Relaxed structures from a DFT study of As substituting for Si at the coincidence interface of C54 TiSi2(001) with Ta-terminated WC-type TaN(0001)

They can include metastable forms and reference structures, such as a clean host or a free molecule. Learned potentials proposed many of the starting structures, and made any amorphous part.

A periodic cell (N57Si84Ta76Ti42), relaxed in r2SCAN with the first 59 atoms held:
259
Lattice="11.873 4.1324 0 2.3153 12.3972 0 0.4343 0.3208 24.1686" pbc="T T T"
Si 9.677 5.184 0.043
Si 1.862 6.778 0.019
Si 11.534 9.243 0.044
Si 6.886 9.517 0.03
Si 9.254 13.651 0
Si 4.654 2.365 0.056
Si 4.646 5.151 0.074
Si 6.914 6.719 0.055
Si 11.966 6.687 0.053
Ti 7.105 4.066 0.214
Ti 4.449 7.797 0.209
Si 2.211 9.549 0.192
Ti 6.93 12.13 0.25
Si 11.642 14.684 0.176
Ti 2.358 3.856 0.275
Ti 9.185 8.05 0.252
Ti 11.47 12.011 0.262
Ti 2.332 12.211 0.251
Si 2.337 1.17 0.476
Si 9.191 10.695 0.472
N 4.454 2.196 20.539
N 1.575 2.393 20.547
N 8.96 4.377 20.502
N 6.085 4.59 20.497
N 3.201 4.788 20.518
N 10.556 6.762 20.51
N 7.686 6.989 20.485
N 4.837 7.207 20.481
N 1.982 7.398 20.511
N 12.201 9.172 20.499
N 9.325 9.377 20.541
N 6.466 9.595 20.469
N 3.54 9.807 20.475
N 8.063 11.978 20.526
N 5.159 12.203 20.525
N 12.563 14.166 20.527
N 9.671 14.342 20.477
N 14.159 16.542 20.509
N 10.945 11.767 20.552
Ta 7.452 3.585 21.884
Ta 4.952 8.907 21.865
Ta 6.556 11.261 21.943
Ta 8.157 13.649 21.947
Ta 4.6 3.892 22.011
Ta 1.677 4.059 21.974
Ta 11.893 5.793 21.985
Ta 8.993 6.063 21.969
Ta 6.201 6.26 21.992
Ta 3.402 6.442 21.974
Ta 10.73 8.451 21.969
Ta 7.803 8.623 21.984
Ta 2.095 9.028 22.011
Ta 12.369 10.837 21.98
Ta 3.634 11.432 21.972
Ta 11.091 13.462 21.982
Ta 12.641 15.888 22.016
Ta 2.965 1.464 22.104
Ta 9.436 11.041 22.095
Si 5.025 10.939 24.163
Ti 3.342 5.92 2.217
Ti 8.164 5.92 2.201
Si 8.227 3.174 2.298
Si 0.958 4.547 2.294
Si 5.729 4.516 2.273
Si 10.519 4.497 2.308
Si 5.777 7.33 2.281
Si 10.547 7.294 2.268
Si 3.272 8.659 2.295
Si 8.033 8.698 2.349
Ti 5.7 10.05 2.283
Si 12.842 11.47 2.33
Ti 8.105 14.192 2.305
Ti 1.008 1.812 2.399
Si 3.46 3.147 2.392
Ti 10.495 10.019 2.39
Si 3.399 11.447 2.393
Si 8.078 11.463 2.422
Si 5.74 12.779 2.429
Si 10.406 12.787 2.384
Ti 12.843 14.181 2.375
Si 5.775 3.207 4.446
Si 8.076 4.539 4.409
Ti 5.713 5.921 4.416
Ti 10.502 5.913 4.433
Si 3.356 7.295 4.432
Si 8.14 7.288 4.395
Si 5.631 8.647 4.416
Si 0.968 0.386 4.495
Ti 3.373 1.791 4.53
Si 1.026 3.212 4.503
Si 3.31 4.547 4.459
Si 10.438 8.623 4.482
Ti 3.304 10.025 4.473
Ti 8.065 10.041 4.49
Ti 12.831 10.047 4.475
Si 5.702 11.409 4.49
Si 10.482 11.436 4.482
Si 8.027 12.824 4.498
Si 12.785 12.786 4.495
Ti 10.446 14.203 4.461
Si 12.839 15.584 4.487
Si 6.923 5.245 6.536
Si 9.239 6.564 6.533
Ti 6.889 7.984 6.501
Si 2.106 2.468 6.643
Si 6.882 2.468 6.552
Ti 4.534 3.819 6.628
Ti 9.261 3.841 6.61
Si 2.186 5.213 6.619
Si 11.695 5.242 6.606
Si 4.467 6.584 6.568
Ti 2.135 7.968 6.618
Ti 11.637 7.968 6.629
Si 4.538 9.368 6.589
Si 9.297 9.368 6.574
Si 11.598 10.736 6.625
Si 6.846 10.762 6.59
Ti 4.494 12.115 6.617
Ti 9.25 12.106 6.573
Si 11.628 13.515 6.629
Si 13.945 14.852 6.597
Si 6.904 13.488 6.677
Si 6.821 6.624 8.6
Ti 9.277 7.941 8.639
Si 6.809 9.373 8.59
Si 9.212 13.512 8.583
Si 2.184 1.114 8.731
Ti 6.915 3.899 8.669
Si 4.589 5.258 8.701
Si 9.28 5.277 8.745
Si 2.157 9.421 8.723
Si 4.43 10.694 8.71
Si 9.2 10.717 8.707
Ti 13.931 16.243 8.738
Ti 2.155 3.834 8.841
Si 2.06 6.544 8.762
Si 11.564 6.541 8.769
Ti 4.475 7.973 8.768
Si 11.649 9.381 8.757
Ti 6.81 12.067 8.843
Ti 11.599 12.137 8.798
Si 11.493 14.871 8.8
Si 4.585 2.401 8.9
Si 7.918 8.621 10.526
Ti 1.057 2.004 10.818
Ti 3.436 5.708 10.816
Ti 7.879 6.097 10.778
Ti 10.231 9.808 10.811
Ti 5.696 9.955 10.81
Ti 12.818 14.177 10.844
Ti 9.64 14.535 10.8
Si 13.203 11.535 10.922
Si 4.899 12.331 10.918
Si 3.331 3.167 11.048
Si 5.872 4.419 11.032
Si 10.312 7.105 11.025
Si 5.624 7.414 11.03
Si 12.594 8.864 11.042
Si 7.101 13.469 11.034
Si 9.156 3.991 11.072
Si 3.424 8.593 11.096
Si 8.034 11.055 11.053
Si 10.861 12.204 11.228
Si 13.98 16.445 11.243
Ta 7.835 8.65 13.119
Ta 3.019 1.494 13.176
Ta 7.487 3.677 13.242
Ta 9.123 6.011 13.239
Ta 6.191 6.224 13.229
Ta 12.317 10.781 13.232
Ta 3.702 11.468 13.194
Ta 4.592 3.893 13.264
Ta 1.78 4.04 13.287
Ta 11.955 5.778 13.309
Ta 3.306 6.525 13.332
Ta 10.77 8.402 13.252
Ta 4.947 8.861 13.288
Ta 2.03 9.052 13.298
Ta 9.477 11.056 13.275
Ta 6.562 11.291 13.25
Ta 8.236 13.665 13.291
Ta 11.066 13.476 13.361
Ta 12.674 15.777 13.359
N 4.489 2.198 14.719
N 1.608 2.393 14.722
N 6.098 4.59 14.733
N 3.233 4.814 14.75
N 10.595 6.769 14.744
N 7.724 6.985 14.667
N 4.845 7.197 14.738
N 12.239 9.136 14.733
N 9.339 9.368 14.68
N 6.462 9.604 14.678
N 3.564 9.811 14.729
N 8.071 11.986 14.733
N 5.177 12.209 14.704
N 8.977 4.369 14.761
N 1.925 7.413 14.77
N 10.956 11.762 14.753
N 12.572 14.144 14.801
N 9.683 14.397 14.764
N 14.183 16.526 14.755
Ta 7.837 8.649 16.125
Ta 2.984 1.467 16.16
Ta 7.478 3.649 16.174
Ta 4.599 3.859 16.174
Ta 1.723 4.07 16.176
Ta 11.977 5.816 16.179
Ta 9.094 6.043 16.16
Ta 6.221 6.26 16.153
Ta 3.335 6.471 16.183
Ta 10.711 8.428 16.163
Ta 4.957 8.868 16.157
Ta 2.07 9.078 16.192
Ta 12.325 10.814 16.182
Ta 9.446 11.034 16.174
Ta 6.568 11.259 16.152
Ta 3.688 11.473 16.159
Ta 11.059 13.427 16.206
Ta 8.177 13.649 16.178
Ta 12.675 15.825 16.204
N 4.472 2.191 17.627
N 1.6 2.405 17.63
N 8.973 4.374 17.625
N 6.092 4.588 17.616
N 3.214 4.798 17.628
N 10.589 6.764 17.621
N 7.712 6.987 17.603
N 4.836 7.197 17.609
N 1.951 7.409 17.633
N 12.208 9.15 17.626
N 9.327 9.373 17.613
N 6.455 9.593 17.598
N 3.568 9.811 17.616
N 10.941 11.755 17.637
N 8.063 11.978 17.621
N 5.18 12.204 17.617
N 12.56 14.153 17.645
N 9.672 14.372 17.63
N 14.176 16.549 17.631
Ta 4.949 8.867 19.044
Ta 2.97 1.467 19.094
Ta 7.469 3.641 19.06
Ta 4.587 3.856 19.078
Ta 1.708 4.073 19.082
Ta 11.962 5.82 19.081
Ta 9.085 6.04 19.065
Ta 6.206 6.254 19.056
Ta 3.333 6.464 19.073
Ta 10.702 8.432 19.073
Ta 7.829 8.655 19.053
Ta 2.065 9.08 19.08
Ta 12.325 10.818 19.082
Ta 9.445 11.037 19.095
Ta 6.561 11.26 19.061
Ta 3.677 11.477 19.068
Ta 11.057 13.423 19.086
Ta 8.17 13.642 19.073
Ta 12.667 15.822 19.085

A slab (AsN57Si83Ta76Ti42), relaxed in r2SCAN with the first 59 atoms held:
259
Lattice="11.873 4.1324 0 2.3153 12.3972 0 0 0 34.83" pbc="T T F"
N 11.844 4.145 13.745
N 8.96 4.377 13.738
N 6.085 4.59 13.733
N 10.556 6.762 13.746
N 7.686 6.989 13.722
N 4.837 7.207 13.717
N 1.982 7.398 13.747
N 12.201 9.172 13.735
N 6.466 9.595 13.705
N 3.54 9.807 13.711
N 9.671 14.342 13.713
N 4.454 2.196 13.775
N 1.575 2.393 13.783
N 3.201 4.788 13.755
N 9.325 9.377 13.777
N 10.945 11.767 13.788
N 8.063 11.978 13.762
N 5.159 12.203 13.761
N 12.563 14.166 13.763
Ta 7.452 3.585 15.12
Ta 4.952 8.907 15.101
Ta 4.6 3.892 15.247
Ta 1.677 4.059 15.21
Ta 11.893 5.793 15.221
Ta 8.993 6.063 15.205
Ta 6.201 6.26 15.228
Ta 3.402 6.442 15.21
Ta 10.73 8.451 15.205
Ta 7.803 8.623 15.22
Ta 2.095 9.028 15.248
Ta 12.369 10.837 15.216
Ta 6.556 11.261 15.179
Ta 3.634 11.432 15.209
Ta 11.091 13.462 15.218
Ta 8.157 13.649 15.183
Ta 2.965 1.464 15.34
Ta 9.436 11.041 15.331
Ta 12.641 15.888 15.252
Si 10.111 5.504 17.448
Si 2.297 7.098 17.423
Si 11.968 9.564 17.449
Si 7.32 9.838 17.435
Si 5.025 10.939 17.399
Si 9.688 13.972 17.405
Si 5.088 2.686 17.46
Si 5.08 5.472 17.479
Si 7.348 7.04 17.46
Si 12.4 7.008 17.458
Ti 7.539 4.386 17.619
Ti 4.884 8.118 17.614
Si 2.646 9.87 17.597
Si 12.076 15.005 17.581
Ti 2.792 4.176 17.679
Ti 9.619 8.371 17.657
Ti 11.904 12.332 17.666
Ti 2.766 12.532 17.655
Ti 7.364 12.45 17.655
Si 2.771 1.491 17.88
Si 9.625 11.016 17.877
As 7.718 6.986 4.526
Ta 2.973 1.47 6.508
Ta 7.472 3.651 6.5
Ta 4.566 3.861 6.514
Ta 1.684 4.069 6.512
Ta 11.977 5.8 6.517
Ta 9.125 6.007 6.486
Ta 6.162 6.234 6.482
Ta 3.301 6.453 6.513
Ta 10.691 8.426 6.503
Ta 7.826 8.695 6.486
Ta 4.946 8.858 6.497
Ta 2.069 9.069 6.5
Ta 12.3 10.815 6.505
Ta 9.432 11.067 6.518
Ta 6.566 11.275 6.513
Ta 3.693 11.46 6.508
Ta 11.054 13.445 6.504
Ta 8.172 13.673 6.511
Ta 12.691 15.813 6.514
N 7.704 6.979 7.935
N 4.468 2.196 7.988
N 1.59 2.407 7.989
N 11.857 4.145 7.986
N 8.975 4.358 7.983
N 6.081 4.578 7.982
N 3.196 4.798 7.986
N 10.593 6.76 7.987
N 4.811 7.195 7.978
N 1.935 7.409 7.979
N 12.188 9.149 7.978
N 9.325 9.383 7.986
N 6.436 9.599 7.981
N 3.566 9.799 7.971
N 10.935 11.77 7.983
N 8.057 11.992 7.987
N 5.176 12.202 7.986
N 12.556 14.151 7.98
N 9.671 14.384 7.975
Ta 2.971 1.469 9.413
Ta 7.469 3.644 9.395
Ta 4.583 3.86 9.408
Ta 1.702 4.075 9.41
Ta 11.964 5.816 9.412
Ta 9.084 6.035 9.39
Ta 6.203 6.253 9.385
Ta 3.319 6.468 9.403
Ta 10.697 8.429 9.403
Ta 7.821 8.648 9.389
Ta 4.94 8.862 9.39
Ta 2.059 9.077 9.4
Ta 12.312 10.821 9.406
Ta 9.436 11.043 9.413
Ta 6.556 11.26 9.406
Ta 3.676 11.472 9.404
Ta 11.052 13.432 9.404
Ta 8.168 13.652 9.407
Ta 12.668 15.821 9.406
N 7.703 6.98 10.844
N 4.823 7.194 10.844
N 6.443 9.591 10.846
N 3.556 9.805 10.849
N 4.465 2.192 10.869
N 1.589 2.408 10.871
N 11.848 4.15 10.863
N 8.969 4.369 10.851
N 6.085 4.585 10.851
N 3.202 4.798 10.862
N 10.581 6.762 10.858
N 1.942 7.412 10.858
N 12.197 9.153 10.862
N 9.321 9.376 10.86
N 10.935 11.763 10.865
N 8.058 11.983 10.864
N 5.171 12.204 10.865
N 12.553 14.154 10.86
N 9.67 14.371 10.855
Ta 2.965 1.468 12.336
Ta 7.467 3.64 12.291
Ta 4.583 3.856 12.314
Ta 1.703 4.075 12.318
Ta 11.956 5.819 12.317
Ta 9.081 6.037 12.299
Ta 6.201 6.253 12.291
Ta 3.327 6.464 12.304
Ta 10.698 8.433 12.312
Ta 7.825 8.653 12.296
Ta 4.942 8.865 12.281
Ta 2.059 9.081 12.308
Ta 12.32 10.821 12.314
Ta 9.442 11.04 12.332
Ta 6.558 11.26 12.304
Ta 3.67 11.476 12.305
Ta 11.054 13.425 12.312
Ta 8.168 13.644 12.308
Ta 12.663 15.821 12.312
Ti 3.792 6.251 19.618
Ti 8.613 6.257 19.616
Si 8.685 3.515 19.704
Si 6.184 4.848 19.686
Si 10.972 4.842 19.721
Si 1.405 4.877 19.69
Si 11 7.625 19.681
Si 6.229 7.657 19.694
Si 3.728 8.992 19.705
Ti 6.154 10.38 19.698
Si 13.293 11.804 19.721
Ti 8.564 14.519 19.715
Ti 1.461 2.145 19.802
Si 3.917 3.477 19.78
Si 8.489 9.028 19.773
Ti 10.944 10.356 19.799
Si 3.854 11.783 19.795
Si 8.532 11.793 19.832
Si 6.19 13.104 19.835
Si 10.864 13.121 19.804
Ti 13.299 14.52 19.775
Si 3.784 4.882 21.838
Si 8.549 4.882 21.829
Ti 6.2 6.247 21.839
Si 3.843 7.625 21.825
Si 8.613 7.625 21.837
Si 6.127 8.974 21.848
Si 1.452 0.727 21.901
Ti 3.857 2.127 21.92
Si 1.501 3.546 21.896
Si 6.275 3.53 21.86
Ti 1.431 6.252 21.856
Ti 10.97 6.251 21.87
Si 10.897 8.958 21.898
Ti 3.793 10.365 21.881
Ti 8.545 10.372 21.918
Si 6.206 11.742 21.909
Si 10.942 11.778 21.899
Si 8.521 13.146 21.916
Si 13.27 13.123 21.875
Ti 10.921 14.547 21.879
Si 13.323 15.909 21.884
Si 0.311 1.441 24.016
Si 2.605 2.81 24.016
Si 7.373 2.804 24.014
Ti 5.014 4.187 23.974
Ti 9.777 4.199 23.981
Si 2.663 5.579 23.994
Si 7.425 5.576 23.994
Si 4.97 6.933 23.963
Si 9.725 6.94 24.005
Ti 2.622 8.313 23.985
Ti 7.379 8.309 23.971
Ti 12.13 8.313 24.02
Si 5.028 9.696 23.989
Si 9.785 9.687 24.029
Si 12.092 11.048 23.986
Si 2.583 11.081 24.008
Ti 9.736 12.44 24.039
Ti 4.987 12.451 24.014
Si 7.388 13.832 24.026
Si 12.139 13.839 23.973
Si 7.334 11.039 24.051
Si 2.703 1.446 26.139
Si 5.032 2.812 26.12
Si 4.982 5.585 26.079
Si 9.787 5.562 26.11
Si 2.557 6.954 26.133
Si 7.338 6.969 26.149
Ti 4.977 8.298 26.135
Si 2.658 9.71 26.118
Si 7.428 9.671 26.134
Si 12.121 9.727 26.134
Si 5.033 11.026 26.123
Ti 12.114 12.46 26.095
Si 9.805 13.847 26.147
Si 12.116 15.185 26.099
Ti 2.634 4.193 26.177
Ti 7.399 4.197 26.189
Si 12.11 6.951 26.154
Ti 9.732 8.305 26.195
Si 9.677 11.024 26.209
Ti 2.642 12.449 26.199
Ti 7.384 12.478 26.188
Ti 1.458 2.099 28.237
Si 8.788 3.446 28.225
Si 4.018 3.464 28.245
Si 1.307 4.898 28.229
Si 10.841 4.948 28.228
Si 6.038 5.113 28.199
Ti 8.563 6.218 28.215
Ti 3.75 6.252 28.229
Si 3.689 8.976 28.237
Ti 6.32 10.376 28.232
Ti 8.612 14.57 28.231
Si 11.039 7.593 28.269
Si 6.37 7.727 28.266
Ti 10.95 10.401 28.293
Si 4.035 11.629 28.263
Si 8.669 11.778 28.343
Si 13.248 11.823 28.28
Si 10.93 13.101 28.276
Si 6.077 13.233 28.272
Ti 13.344 14.547 28.254

A slab (AsN57Si83Ta76Ti42), relaxed in r2SCAN with the first 59 atoms held:
259
Lattice="11.873 4.1324 0 2.3153 12.3972 0 0 0 34.83" pbc="T T F"
N 11.844 4.145 13.745
N 8.96 4.377 13.738
N 6.085 4.59 13.733
N 10.556 6.762 13.746
N 7.686 6.989 13.722
N 4.837 7.207 13.717
N 1.982 7.398 13.747
N 12.201 9.172 13.735
N 6.466 9.595 13.705
N 3.54 9.807 13.711
N 9.671 14.342 13.713
N 4.454 2.196 13.775
N 1.575 2.393 13.783
N 3.201 4.788 13.755
N 9.325 9.377 13.777
N 10.945 11.767 13.788
N 8.063 11.978 13.762
N 5.159 12.203 13.761
N 12.563 14.166 13.763
Ta 7.452 3.585 15.12
Ta 4.952 8.907 15.101
Ta 4.6 3.892 15.247
Ta 1.677 4.059 15.21
Ta 11.893 5.793 15.221
Ta 8.993 6.063 15.205
Ta 6.201 6.26 15.228
Ta 3.402 6.442 15.21
Ta 10.73 8.451 15.205
Ta 7.803 8.623 15.22
Ta 2.095 9.028 15.248
Ta 12.369 10.837 15.216
Ta 6.556 11.261 15.179
Ta 3.634 11.432 15.209
Ta 11.091 13.462 15.218
Ta 8.157 13.649 15.183
Ta 2.965 1.464 15.34
Ta 9.436 11.041 15.331
Ta 12.641 15.888 15.252
Si 10.111 5.504 17.448
Si 2.297 7.098 17.423
Si 11.968 9.564 17.449
Si 7.32 9.838 17.435
Si 5.025 10.939 17.399
Si 9.688 13.972 17.405
Si 5.088 2.686 17.46
Si 5.08 5.472 17.479
Si 7.348 7.04 17.46
Si 12.4 7.008 17.458
Ti 7.539 4.386 17.619
Ti 4.884 8.118 17.614
Si 2.646 9.87 17.597
Si 12.076 15.005 17.581
Ti 2.792 4.176 17.679
Ti 9.619 8.371 17.657
Ti 11.904 12.332 17.666
Ti 2.766 12.532 17.655
Ti 7.364 12.45 17.655
Si 2.771 1.491 17.88
Si 9.625 11.016 17.877
Ta 2.973 1.469 6.51
Ta 7.47 3.642 6.503
Ta 4.588 3.86 6.507
Ta 1.707 4.078 6.51
Ta 11.966 5.819 6.509
Ta 9.086 6.036 6.504
Ta 6.204 6.253 6.501
Ta 3.323 6.47 6.504
Ta 10.701 8.429 6.508
Ta 7.821 8.647 6.503
Ta 4.939 8.864 6.5
Ta 2.058 9.081 6.504
Ta 12.316 10.82 6.508
Ta 9.436 11.039 6.509
Ta 6.555 11.258 6.506
Ta 3.674 11.475 6.505
Ta 11.05 13.43 6.507
Ta 8.169 13.648 6.508
Ta 12.666 15.823 6.506
N 4.471 2.192 7.983
N 1.591 2.411 7.985
N 11.849 4.152 7.981
N 8.969 4.368 7.977
N 6.086 4.585 7.976
N 3.206 4.802 7.981
N 10.585 6.762 7.981
N 7.704 6.979 7.975
N 4.822 7.195 7.974
N 1.941 7.413 7.979
N 12.2 9.153 7.983
N 9.32 9.373 7.981
N 6.439 9.59 7.975
N 3.556 9.807 7.976
N 10.934 11.763 7.983
N 8.055 11.981 7.982
N 5.172 12.2 7.981
N 12.549 14.155 7.979
N 9.668 14.371 7.98
Ta 2.971 1.469 9.411
Ta 7.468 3.642 9.397
Ta 4.586 3.859 9.404
Ta 1.706 4.077 9.408
Ta 11.964 5.819 9.407
Ta 9.084 6.036 9.399
Ta 6.204 6.253 9.395
Ta 3.322 6.469 9.399
Ta 10.7 8.429 9.405
Ta 7.821 8.647 9.398
Ta 4.939 8.864 9.392
Ta 2.058 9.08 9.4
Ta 12.316 10.82 9.406
Ta 9.436 11.039 9.409
Ta 6.554 11.258 9.401
Ta 3.672 11.475 9.401
Ta 11.05 13.429 9.404
Ta 8.168 13.647 9.404
Ta 12.665 15.823 9.402
N 4.823 7.195 10.845
N 6.442 9.592 10.847
N 3.555 9.808 10.849
N 4.466 2.191 10.867
N 1.59 2.409 10.869
N 11.846 4.152 10.86
N 8.968 4.368 10.852
N 6.084 4.584 10.852
N 3.205 4.799 10.859
N 10.582 6.762 10.859
N 7.703 6.98 10.851
N 1.944 7.413 10.858
N 12.2 9.154 10.862
N 9.322 9.376 10.861
N 10.935 11.761 10.864
N 8.057 11.98 10.861
N 5.171 12.204 10.863
N 12.551 14.155 10.859
N 9.668 14.368 10.855
Ta 2.965 1.468 12.335
Ta 7.467 3.639 12.291
Ta 4.583 3.855 12.313
Ta 1.704 4.075 12.317
Ta 11.957 5.819 12.316
Ta 9.082 6.037 12.303
Ta 6.2 6.252 12.294
Ta 3.327 6.464 12.304
Ta 10.699 8.433 12.312
Ta 7.825 8.654 12.299
Ta 4.942 8.866 12.281
Ta 2.059 9.081 12.308
Ta 12.321 10.821 12.314
Ta 9.443 11.039 12.332
Ta 6.557 11.261 12.303
Ta 3.67 11.477 12.304
Ta 11.054 13.424 12.311
Ta 8.168 13.643 12.307
Ta 12.662 15.821 12.311
Ti 3.791 6.25 19.611
Ti 8.613 6.257 19.62
Si 8.686 3.515 19.71
Si 6.185 4.848 19.683
Si 10.971 4.845 19.727
Si 1.403 4.878 19.694
Si 11.002 7.627 19.688
Si 6.229 7.654 19.69
Si 3.728 8.992 19.699
Ti 6.154 10.378 19.693
Si 13.293 11.804 19.723
Ti 8.566 14.519 19.713
Ti 1.461 2.148 19.801
Si 3.917 3.475 19.774
Si 8.489 9.025 19.774
Ti 10.943 10.356 19.806
Si 3.855 11.786 19.79
Si 8.531 11.79 19.831
Si 6.196 13.105 19.829
Si 10.864 13.121 19.812
Ti 13.3 14.522 19.778
Si 3.789 4.882 21.826
Si 8.552 4.883 21.842
Ti 6.209 6.245 21.833
Si 3.842 7.623 21.81
Si 8.621 7.627 21.847
Si 6.138 8.972 21.839
Si 1.445 0.728 21.897
Ti 3.855 2.129 21.909
Si 1.498 3.547 21.898
Si 6.278 3.53 21.855
Ti 1.426 6.255 21.863
Ti 10.968 6.255 21.884
Si 10.89 8.958 21.913
Ti 3.787 10.366 21.867
Ti 8.554 10.369 21.916
Si 6.2 11.74 21.891
Si 10.947 11.776 21.913
Si 8.529 13.147 21.909
Si 13.262 13.124 21.879
Ti 10.926 14.545 21.892
Si 13.321 15.912 21.894
Si 4.973 6.927 23.931
Si 0.312 1.435 24.029
Si 2.6 2.796 24.009
Si 7.375 2.823 24.01
Ti 5.018 4.193 23.966
Ti 9.778 4.197 23.999
Si 2.661 5.558 23.975
Si 7.436 5.591 24.012
Si 9.726 6.952 24.038
Ti 2.636 8.312 23.968
Ti 7.372 8.301 23.981
Ti 12.135 8.315 24.028
Si 5.023 9.705 23.952
Si 7.342 11.045 24.017
Si 2.581 11.071 24.01
Si 12.086 11.052 24.02
Ti 9.722 12.442 24.044
Ti 4.994 12.456 23.999
Si 7.386 13.844 24
Si 12.148 13.825 24.001
Si 9.79 9.7 24.066
Si 2.73 1.432 26.136
Si 5.021 2.81 26.106
Si 5.002 5.595 26.066
Si 9.794 5.572 26.148
Si 2.594 6.931 26.085
Ti 4.995 8.309 26.061
Si 2.687 9.677 26.114
Si 7.394 9.716 26.091
Si 5.025 11.021 26.095
Ti 7.358 12.481 26.122
Si 9.78 13.873 26.145
Si 12.134 15.178 26.11
Ti 2.622 4.186 26.163
Ti 7.422 4.195 26.193
Si 12.12 6.935 26.159
Si 7.308 6.968 26.202
Si 12.113 9.714 26.157
Si 9.657 11.063 26.223
Ti 2.642 12.438 26.213
Ti 12.113 12.454 26.177
Ti 9.742 8.318 26.279
Ti 1.535 2.083 28.231
Si 3.98 3.482 28.207
Si 6.042 5.078 28.189
Ti 3.772 6.22 28.226
Si 1.608 7.622 28.212
Si 3.838 8.958 28.246
Ti 6.29 10.37 28.221
Si 4.064 11.661 28.239
Ti 13.397 14.494 28.224
Ti 6.277 2.256 28.253
Si 8.817 3.318 28.258
Si 10.814 4.893 28.267
Si 1.34 4.97 28.27
Ti 8.522 6.191 28.256
Ti 10.903 10.421 28.281
Si 10.718 13.108 28.293
Si 6.193 13.204 28.31
Si 11.232 7.498 28.395
Si 6.035 7.716 28.361
Si 8.367 12.043 28.489
As 9.23 8.564 28.975
